Relaxed structures: P-6m2 WC(10-10) on P63/mmc Be(0001)

8 cells of WC(10-10) on 15 of Be(0001), with [1-21-3] along [7-5-20]; the film is strained by +1.1% and −0.2% in the plane and −0.2% along its normal. The learned potential PET-MAD placed the film on the substrate, for up to three pairs of terminations. DFT then relaxed up to 6 Å on each side of the interface, with the rest of the substrate held and the rest of the film rigid, and the same atoms of each slab alone.

The interface (90 Be, 40 C and 40 W atoms), relaxed in r2SCAN+rVV10:
170
Lattice="-2.2614 7.8338 0 -7.9149 -1.9584 0 0 0 34.56" pbc="T T F"
Be -7.916 -0.652 6.715
Be -5.654 -0.652 6.715
Be -3.393 -0.652 6.715
Be -6.785 1.306 6.715
Be -4.524 1.306 6.715
Be -2.262 1.306 6.715
Be -7.916 3.265 6.715
Be -5.654 3.265 6.715
Be -3.393 3.265 6.715
Be -1.132 3.265 6.715
Be -9.046 5.223 6.715
Be -6.785 5.223 6.715
Be -4.524 5.223 6.715
Be -2.262 5.223 6.715
Be -3.393 7.182 6.715
Be -6.784 -1.302 8.546
Be -7.915 0.656 8.546
Be -5.653 0.656 8.546
Be -3.392 0.656 8.546
Be -1.131 0.656 8.546
Be -9.046 2.614 8.546
Be -6.784 2.614 8.546
Be -4.523 2.614 8.546
Be -2.261 2.614 8.546
Be -7.915 4.573 8.546
Be -5.654 4.573 8.546
Be -3.392 4.573 8.546
Be -6.784 6.531 8.546
Be -4.523 6.531 8.546
Be -2.261 6.531 8.546
Be -7.912 -0.651 10.331
Be -5.651 -0.651 10.331
Be -3.389 -0.651 10.331
Be -6.781 1.307 10.331
Be -4.52 1.307 10.331
Be -2.259 1.307 10.331
Be -7.912 3.266 10.331
Be -5.651 3.266 10.331
Be -3.389 3.266 10.331
Be -1.128 3.266 10.331
Be -9.043 5.224 10.331
Be -6.781 5.224 10.331
Be -4.52 5.224 10.331
Be -2.259 5.224 10.331
Be -3.389 7.183 10.331
Be -6.762 -1.278 12.107
Be -3.366 0.643 12.113
Be -7.921 0.685 12.103
Be -5.65 0.655 12.115
Be -1.106 0.673 12.113
Be -9.078 2.633 12.096
Be -6.811 2.606 12.103
Be -4.532 2.583 12.107
Be -2.271 2.612 12.093
Be -5.655 4.544 12.113
Be -7.918 4.583 12.094
Be -3.395 4.57 12.12
Be -6.76 6.516 12.113
Be -4.504 6.52 12.132
Be -2.26 6.535 12.12
Be -8.002 3.274 13.842
Be -1.179 3.34 13.842
Be -5.56 -0.697 13.871
Be -7.807 -0.597 13.876
Be -6.666 1.241 13.928
Be -4.434 1.253 13.871
Be -2.187 1.355 13.877
Be -5.645 3.148 13.876
Be -3.445 3.233 13.872
Be -6.787 5.139 13.877
Be -4.585 5.178 13.918
Be -9.042 5.29 13.872
Be -2.374 5.291 13.933
Be -3.381 7.262 13.918
Be -3.357 -0.669 14.002
Be -8.043 0.889 15.531
Be -7.05 2.61 15.531
Be -2.26 2.7 15.578
Be -7.987 4.529 15.578
Be -9.242 2.729 15.726
Be -6.625 -0.702 15.811
Be -4.725 0.121 15.837
Be -2.759 0.586 15.805
Be -0.754 0.959 15.833
Be -4.964 2.177 15.811
Be -5.727 4.097 15.833
Be -3.589 4.344 15.813
Be -6.407 6.019 15.804
Be -4.266 6.383 15.816
Be -2.16 6.817 15.813
C -1.332 -0.235 17.037
C -4.982 5.194 17.037
C -5.302 -1.165 17.051
C -7.788 0.214 17.101
C -3.9 1.263 17.05
C -6.337 2.726 17.101
C -2.421 3.697 17.054
C -8.932 4.171 17.054
W -7.247 -1.705 17.946
W -3.311 -0.696 17.927
W -5.835 0.761 17.944
W -1.884 1.74 17.913
W -8.338 2.206 17.901
W -4.406 3.217 17.946
W -6.968 4.684 17.913
W -2.997 5.651 17.922
C -6.537 -0.471 19.595
C -2.583 0.513 19.569
C -5.119 1.985 19.595
C -1.161 2.961 19.571
C -7.665 3.448 19.571
C -3.702 4.437 19.589
C -6.256 5.903 19.569
C -2.298 6.868 19.589
W -4.559 0.025 20.407
W -0.601 1.002 20.404
W -7.103 1.494 20.411
W -3.14 2.472 20.407
W -5.688 3.942 20.404
W -1.725 4.917 20.402
W -8.23 5.406 20.407
W -4.274 6.388 20.404
C -5.262 -1.202 22.079
C -1.305 -0.223 22.079
C -7.806 0.267 22.079
C -3.849 1.246 22.079
C -6.393 2.715 22.079
C -2.435 3.694 22.079
C -8.937 4.184 22.079
C -4.979 5.163 22.079
W -7.243 -1.689 22.913
W -3.286 -0.71 22.913
W -5.83 0.759 22.913
W -1.873 1.739 22.913
W -8.374 2.228 22.913
W -4.417 3.207 22.913
W -6.961 4.676 22.913
W -3.003 5.655 22.913
C -6.538 -0.466 24.586
C -2.58 0.513 24.586
C -5.124 1.982 24.586
C -1.167 2.961 24.586
C -7.668 3.45 24.586
C -3.711 4.43 24.586
C -6.255 5.898 24.586
C -2.298 6.878 24.586
W -4.559 0.026 25.436
W -0.601 1.005 25.436
W -7.103 1.495 25.436
W -3.145 2.474 25.436
W -5.689 3.943 25.436
W -1.732 4.922 25.436
W -8.233 5.412 25.436
W -4.276 6.391 25.436
C -5.269 -1.199 27.142
C -1.311 -0.22 27.142
C -7.813 0.27 27.142
C -3.855 1.249 27.142
C -6.399 2.718 27.142
C -2.442 3.697 27.142
C -8.943 4.187 27.142
C -4.986 5.166 27.142
W -7.246 -1.687 27.857
W -3.289 -0.708 27.857
W -5.833 0.761 27.857
W -1.875 1.74 27.857
W -8.377 2.23 27.857
W -4.42 3.209 27.857
W -6.963 4.678 27.857
W -3.006 5.657 27.857

The strained slab of P-6m2 WC(10-10) alone (40 C and 40 W atoms), relaxed in r2SCAN+rVV10:
80
Lattice="-2.2614 7.8338 0 -7.9149 -1.9584 0 0 0 24" pbc="T T F"
C -5.23 -1.223 6.698
C -1.273 -0.244 6.698
C -7.774 0.246 6.698
C -3.817 1.225 6.698
C -6.361 2.694 6.698
C -2.404 3.673 6.698
C -8.905 4.163 6.698
C -4.948 5.142 6.698
W -7.209 -1.712 7.298
W -3.252 -0.733 7.298
W -5.796 0.736 7.298
W -1.839 1.715 7.298
W -8.34 2.204 7.298
W -4.382 3.184 7.298
W -6.927 4.653 7.298
W -2.969 5.632 7.298
C -6.502 -0.489 9.011
C -2.545 0.491 9.011
C -5.089 1.959 9.011
C -1.132 2.939 9.011
C -7.633 3.428 9.011
C -3.676 4.408 9.01
C -6.22 5.876 9.011
C -2.262 6.856 9.011
W -4.524 0.001 9.834
W -0.566 0.98 9.834
W -7.068 1.47 9.834
W -3.11 2.449 9.834
W -5.654 3.918 9.834
W -1.697 4.897 9.834
W -8.198 5.387 9.834
W -4.241 6.366 9.834
C -5.229 -1.224 11.51
C -1.272 -0.245 11.51
C -7.773 0.245 11.51
C -3.816 1.224 11.51
C -6.36 2.693 11.51
C -2.402 3.672 11.51
C -8.904 4.162 11.51
C -4.947 5.141 11.51
W -7.211 -1.711 12.344
W -3.253 -0.732 12.344
W -5.797 0.737 12.344
W -1.84 1.716 12.344
W -8.341 2.206 12.344
W -4.384 3.185 12.344
W -6.928 4.654 12.344
W -2.97 5.633 12.344
C -6.505 -0.489 14.017
C -2.547 0.491 14.017
C -5.092 1.959 14.017
C -1.134 2.939 14.017
C -7.636 3.428 14.017
C -3.678 4.407 14.017
C -6.222 5.876 14.017
C -2.265 6.856 14.017
W -4.526 0.004 14.867
W -0.569 0.983 14.867
W -7.07 1.473 14.867
W -3.113 2.452 14.867
W -5.657 3.921 14.867
W -1.699 4.9 14.867
W -8.201 5.389 14.867
W -4.243 6.369 14.867
C -5.236 -1.221 16.573
C -1.278 -0.242 16.573
C -7.78 0.248 16.573
C -3.822 1.227 16.573
C -6.366 2.696 16.573
C -2.409 3.675 16.573
C -8.911 4.165 16.573
C -4.953 5.144 16.573
W -7.213 -1.709 17.288
W -3.256 -0.73 17.288
W -5.8 0.739 17.288
W -1.843 1.718 17.288
W -8.344 2.208 17.288
W -4.387 3.187 17.288
W -6.931 4.656 17.288
W -2.973 5.635 17.288
